Relaxed surfaces of NbZnB (Cmcm)

Miller indices refer to the conventional cell with roughly a = 3.3 Å, b = 14.2 Å, c = 3.1 Å. A slab's termination, or an adsorbate's site, needn't be the most stable one. Unless it was free, the lattice is the bulk crystal's, which may come from another functional.

A (010) slab (2 B, 2 Nb and 2 Zn atoms), relaxed in RPBE:
6
Lattice="3.0344 0 0 0 3.2513 0 0 0 21.1838" pbc="T T F"
Zn 0.759 0 7.536
Nb 2.276 1.626 9.262
B 0.759 0 10.169
B 2.276 0 11.015
Nb 0.759 1.626 11.922
Zn 2.276 0 13.648

A (010) slab with H added as an adsorbate (8 B, 1 H, 8 Nb and 8 Zn atoms), relaxed in RPBE with the first 12 atoms held:
25
Lattice="0 6.5025 0 -6.0688 -3.2513 0 0 0 21.1838" pbc="T T F"
Zn -5.31 0 6.286
Zn -2.276 0 6.286
Zn -5.31 3.251 6.286
Zn -2.276 3.251 6.286
Nb -3.793 -1.626 8.012
Nb -3.793 1.626 8.012
Nb -0.759 1.626 8.012
Nb -0.759 4.877 8.012
B -5.31 0 8.919
B -2.276 0 8.919
B -5.31 3.251 8.919
B -2.276 3.251 8.919
B -3.793 0.015 9.765
B -0.759 0 9.766
B -3.793 3.236 9.765
B -0.759 3.251 9.766
Nb -5.285 -1.626 10.708
Nb -5.348 1.626 10.667
Nb -2.238 1.626 10.667
Nb -2.301 4.877 10.708
H -3.793 -1.626 12.113
Zn -0.759 0 12.421
Zn -3.793 0.239 12.422
Zn -3.793 3.012 12.422
Zn -0.759 3.251 12.421

A (010) slab with H added as an adsorbate (8 B, 1 H, 8 Nb and 8 Zn atoms), relaxed in RPBE with the first 12 atoms held:
25
Lattice="0 6.5025 0 -6.0688 -3.2513 0 0 0 21.1838" pbc="T T F"
Zn -5.31 0 6.286
Zn -2.276 0 6.286
Zn -5.31 3.251 6.286
Zn -2.276 3.251 6.286
Nb -3.793 -1.626 8.012
Nb -3.793 1.626 8.012
Nb -0.759 1.626 8.012
Nb -0.759 4.877 8.012
B -5.31 0 8.919
B -2.276 0 8.919
B -5.31 3.251 8.919
B -2.276 3.251 8.919
B -3.802 0 9.776
B -0.762 0 9.758
B -3.79 3.251 9.757
B -0.75 3.251 9.776
Nb -5.31 -1.653 10.705
Nb -2.276 1.626 10.664
Nb -5.31 1.653 10.705
Nb -2.276 4.877 10.664
H -5.311 3.252 12.084
Zn -3.825 0 12.402
Zn -0.727 3.252 12.402
Zn -1.05 0 12.454
Zn -3.501 3.25 12.454

A (010) slab with H added as an adsorbate (8 B, 1 H, 8 Nb and 8 Zn atoms), relaxed in RPBE with the first 12 atoms held:
25
Lattice="0 6.5025 0 -6.0688 -3.2513 0 0 0 21.1838" pbc="T T F"
Zn -5.31 0 6.286
Zn -2.276 0 6.286
Zn -5.31 3.251 6.286
Zn -2.276 3.251 6.286
Nb -3.793 -1.626 8.012
Nb -3.793 1.626 8.012
Nb -0.759 1.626 8.012
Nb -0.759 4.877 8.012
B -5.31 0 8.919
B -2.276 0 8.919
B -5.31 3.251 8.919
B -2.276 3.251 8.919
B -3.795 -0.005 9.764
B -0.756 0.005 9.764
B -0.756 3.247 9.764
B -3.795 3.256 9.764
Nb -5.31 -1.626 10.738
Nb -5.31 1.626 10.664
Nb -2.282 1.626 10.666
Nb -2.269 4.877 10.666
Zn -3.765 0.047 12.387
Zn -0.787 -0.047 12.387
Zn -3.765 3.205 12.387
Zn -0.787 3.298 12.387
H -5.31 -1.626 12.679

A (010) slab with CH3 added as an adsorbate (8 B, 1 C, 3 H, 8 Nb and 8 Zn atoms), relaxed in RPBE with the first 12 atoms held:
28
Lattice="0 6.5025 0 -6.0688 -3.2513 0 0 0 21.1838" pbc="T T F"
Zn -5.31 0 6.286
Zn -2.276 0 6.286
Zn -5.31 3.251 6.286
Zn -2.276 3.251 6.286
Nb -3.793 -1.626 8.012
Nb -3.793 1.626 8.012
Nb -0.759 1.626 8.012
Nb -0.759 4.877 8.012
B -5.31 0 8.919
B -2.276 0 8.919
B -5.31 3.251 8.919
B -2.276 3.251 8.919
B -3.793 3.251 9.743
B -3.793 0 9.763
B -0.764 0 9.769
B -0.753 3.251 9.769
Nb -5.293 -1.649 10.672
Nb -5.294 1.649 10.672
Nb -2.292 1.649 10.672
Nb -2.293 4.854 10.672
Zn -3.793 -0.002 12.396
Zn -0.782 -0.001 12.402
Zn -0.736 3.251 12.402
Zn -3.794 3.267 12.856
C -3.799 3.265 14.88
H -3.871 2.237 15.267
H -2.877 3.716 15.274
H -4.653 3.838 15.268

A (010) slab with CH3 added as an adsorbate (8 B, 1 C, 3 H, 8 Nb and 8 Zn atoms), relaxed in RPBE with the first 12 atoms held:
28
Lattice="0 6.5025 0 -6.0688 -3.2513 0 0 0 21.1838" pbc="T T F"
Zn -5.31 0 6.286
Zn -2.276 0 6.286
Zn -5.31 3.251 6.286
Zn -2.276 3.251 6.286
Nb -3.793 -1.626 8.012
Nb -3.793 1.626 8.012
Nb -0.759 1.626 8.012
Nb -0.759 4.877 8.012
B -5.31 0 8.919
B -2.276 0 8.919
B -5.31 3.251 8.919
B -2.276 3.251 8.919
B -3.789 0 9.758
B -0.764 0 9.766
B -3.787 3.251 9.766
B -0.763 3.252 9.758
Nb -5.31 -1.624 10.64
Nb -5.31 1.624 10.641
Nb -2.275 1.625 10.712
Nb -2.277 4.877 10.712
Zn -0.735 -0.003 12.396
Zn -3.817 3.248 12.396
Zn -3.926 -0.006 12.593
Zn -0.625 3.245 12.593
C -5.31 -0.035 14.464
H -5.31 -1.049 14.88
H -4.443 0.523 14.862
H -0.108 3.774 14.862

A (010) slab (8 B, 8 Nb and 8 Zn atoms), relaxed in RPBE with the first 12 atoms held:
24
Lattice="0 6.5025 0 -6.0688 -3.2513 0 0 0 21.1838" pbc="T T F"
Zn -5.31 0 6.286
Zn -2.276 0 6.286
Zn -5.31 3.251 6.286
Zn -2.276 3.251 6.286
Nb -3.793 -1.626 8.012
Nb -3.793 1.626 8.012
Nb -0.759 1.626 8.012
Nb -0.759 4.877 8.012
B -5.31 0 8.919
B -2.276 0 8.919
B -5.31 3.251 8.919
B -2.276 3.251 8.919
B -3.793 0 9.765
B -0.759 0 9.765
B -3.793 3.251 9.765
B -0.759 3.251 9.765
Nb -5.31 -1.626 10.676
Nb -5.31 1.626 10.676
Nb -2.276 1.626 10.676
Nb -2.276 4.877 10.676
Zn -3.793 0 12.402
Zn -0.759 0 12.402
Zn -3.793 3.252 12.403
Zn -0.758 3.251 12.402
